Relaxed crystal structures

Lu4NiGa12 (Im-3m), relaxed in r2SCAN:
{"group": "Im-3m", "cell": {"a": 8.391}, "sites": [["Lu", "8c", 0.25, 0.25, 0.25], ["Ni", "2a", 0, 0, 0], ["Ga", "12d", 0.25, 0, 0.5], ["Ga", "12e", 0.2872, 0, 0]]}

LuNi2Sn (Fm-3m), relaxed in r2SCAN:
{"group": "Fm-3m", "cell": {"a": 6.342}, "sites": [["Lu", "4a", 0, 0, 0], ["Sn", "4b", 0.5, 0.5, 0.5], ["Ni", "8c", 0.25, 0.25, 0.25]]}

LuNiCu4 (F-43m), relaxed in r2SCAN:
{"group": "F-43m", "cell": {"a": 6.855}, "sites": [["Lu", "4a", 0, 0, 0], ["Ni", "4c", 0.25, 0.25, 0.25], ["Cu", "16e", 0.624, 0.624, 0.624]]}

U4NiGa12 (Im-3m), relaxed in r2SCAN:
{"group": "Im-3m", "cell": {"a": 8.562}, "sites": [["U", "8c", 0.25, 0.25, 0.25], ["Ni", "2a", 0, 0, 0], ["Ga", "12d", 0.25, 0, 0.5], ["Ga", "12e", 0.2846, 0, 0]]}

U2NiGa6 (Fm-3m), relaxed in r2SCAN:
{"group": "Fm-3m", "cell": {"a": 8.662}, "sites": [["U", "8c", 0.25, 0.25, 0.25], ["Ni", "4a", 0, 0, 0], ["Ga", "24e", 0.2771, 0, 0]]}

LuCu4Ga (F-43m), relaxed in r2SCAN:
{"group": "F-43m", "cell": {"a": 6.974}, "sites": [["Lu", "4a", 0, 0, 0], ["Ga", "4c", 0.25, 0.25, 0.25], ["Cu", "16e", 0.6245, 0.6245, 0.6245]]}

LuNi2In (Fm-3m), relaxed in r2SCAN:
{"group": "Fm-3m", "cell": {"a": 6.358}, "sites": [["Lu", "4a", 0, 0, 0], ["In", "4b", 0.5, 0.5, 0.5], ["Ni", "8c", 0.25, 0.25, 0.25]]}
